Relaxed structures: P-3m1 MgBr2(0001) on P63/mmc ScAl3C3(0001)

3 cells of MgBr2(0001) on 4 of ScAl3C3(0001), with [01-10] along [11-20]; the film is strained by +0.9% and +0.9% in the plane and −0.1% along its normal. The learned potential PET-MAD placed the film on the substrate, for up to three pairs of terminations. DFT then relaxed up to 6 Å on each side of the interface, with the rest of the substrate held and the rest of the film rigid, and the same atoms of each slab alone.

The interface (36 Al, 18 Br, 36 C, 9 Mg and 12 Sc atoms), relaxed in r2SCAN+rVV10:
111
Lattice="-6.6849 0 0 3.3425 -5.7893 0 0 0 56" pbc="T T F"
Sc -3.221 -5.717 7.012
Sc -4.892 -2.822 7.012
C 1.765 -4.772 8.056
C 0.093 -1.877 8.056
C -1.762 -4.874 8.262
C -3.434 -1.98 8.262
Al -0.097 -3.917 8.661
Al -1.768 -1.022 8.661
Al -3.249 -3.804 8.907
Al -4.92 -0.909 8.907
Al -1.669 -4.825 10.821
Al 1.662 -4.832 10.775
C 0 -3.861 10.775
Al -3.341 -1.93 10.821
Al -0.009 -1.937 10.775
C -1.671 -0.967 10.775
C -3.351 -3.866 10.87
C -5.022 -0.971 10.87
Al -3.342 -3.86 12.838
Al 0 -3.86 12.838
Al -5.014 -0.965 12.838
Al -1.671 -0.965 12.838
C -1.671 -4.824 13.547
C 1.671 -4.824 13.547
C -3.343 -1.93 13.547
C 0 -1.93 13.547
Sc -1.671 -2.895 15.003
Sc 1.671 -2.895 15.003
Sc -3.343 0 15.003
Sc 0 0 15.003
C -3.342 -3.86 16.459
C 0 -3.86 16.459
C -5.014 -0.965 16.459
C -1.671 -0.965 16.459
Al -1.671 -4.824 17.168
Al 1.671 -4.824 17.168
Al -3.343 -1.93 17.168
Al 0 -1.93 17.168
C -1.671 -4.824 19.175
C 1.671 -4.824 19.175
Al -3.342 -3.86 19.175
Al 0 -3.86 19.175
C -3.343 -1.93 19.175
C 0 -1.93 19.175
Al -5.014 -0.965 19.175
Al -1.671 -0.965 19.175
Al -1.671 -4.824 21.183
Al 1.671 -4.824 21.183
Al -3.343 -1.93 21.183
Al 0 -1.93 21.183
C -3.342 -3.86 21.892
C 0 -3.86 21.892
C -5.014 -0.965 21.892
C -1.671 -0.965 21.892
Sc -1.671 -2.895 23.348
Sc 1.671 -2.895 23.348
Sc -3.343 0 23.348
Sc 0 0 23.348
C -1.671 -4.824 24.804
C 1.671 -4.824 24.804
C -3.343 -1.93 24.804
C 0 -1.93 24.804
Al -3.342 -3.86 25.513
Al 0 -3.86 25.513
Al -5.014 -0.965 25.513
Al -1.671 -0.965 25.513
Al 0.003 -1.927 27.441
Al 1.67 -4.826 27.544
C -0.004 -3.856 27.486
C -1.667 -0.969 27.482
Al -1.674 -4.825 27.566
C -3.342 -3.861 27.561
C -5.017 -0.966 27.565
Al -3.34 -1.929 27.657
Al 0.099 -3.775 29.468
Al -1.541 -0.917 29.462
Al -3.446 -3.925 29.645
Al -5.135 -1.03 29.655
C 1.589 -4.873 30.108
C -0.078 -1.974 30.213
C -3.272 -1.889 30.217
C -1.604 -4.786 30.303
Sc 0.085 -5.749 31.291
Sc -1.619 -2.857 31.326
Br -3.234 -5.739 33.803
Br 0.091 -3.814 33.787
Br -3.196 -1.85 33.825
Mg -4.323 -3.847 35.312
Mg -1.064 -5.691 35.368
Mg -0.991 -1.798 35.384
Br 1.191 -5.69 36.833
Br -2.122 -3.755 36.825
Br -5.444 -1.888 36.797
Br -3.248 -5.701 40.054
Br 0.095 -3.772 40.054
Br -3.248 -1.842 40.054
Mg -1.019 -5.701 41.541
Mg -4.362 -3.771 41.541
Mg -1.019 -1.841 41.541
Br 1.209 -5.701 43.027
Br -2.133 -3.771 43.027
Br -5.476 -1.842 43.027
Br -3.243 -5.704 46.233
Br 0.099 -3.774 46.233
Br -3.243 -1.845 46.233
Mg -1.017 -5.703 47.712
Mg -4.359 -3.773 47.712
Mg -1.017 -1.844 47.712
Br 1.214 -5.705 49.199
Br -2.129 -3.775 49.199
Br -5.471 -1.845 49.199

The strained slab of P-3m1 MgBr2(0001) alone (18 Br and 9 Mg atoms), relaxed in r2SCAN+rVV10:
27
Lattice="-6.6849 0 0 3.3425 -5.7893 0 0 0 28.8" pbc="T T F"
Br -3.231 -5.715 6.726
Br 0.109 -3.786 6.724
Br -3.231 -1.858 6.726
Mg -1.004 -5.713 8.218
Mg -4.348 -3.784 8.219
Mg -1.004 -1.853 8.218
Br 1.225 -5.716 9.703
Br -2.118 -3.786 9.703
Br -5.46 -1.856 9.702
Br -3.239 -5.717 12.93
Br 0.104 -3.787 12.93
Br -3.239 -1.857 12.93
Mg -1.01 -5.717 14.418
Mg -4.353 -3.787 14.418
Mg -1.01 -1.857 14.418
Br 1.218 -5.717 15.904
Br -2.125 -3.787 15.904
Br -5.467 -1.857 15.904
Br -3.234 -5.72 19.11
Br 0.108 -3.79 19.11
Br -3.234 -1.86 19.11
Mg -1.008 -5.719 20.589
Mg -4.351 -3.789 20.589
Mg -1.008 -1.859 20.589
Br 1.222 -5.72 22.076
Br -2.12 -3.79 22.076
Br -5.463 -1.861 22.076
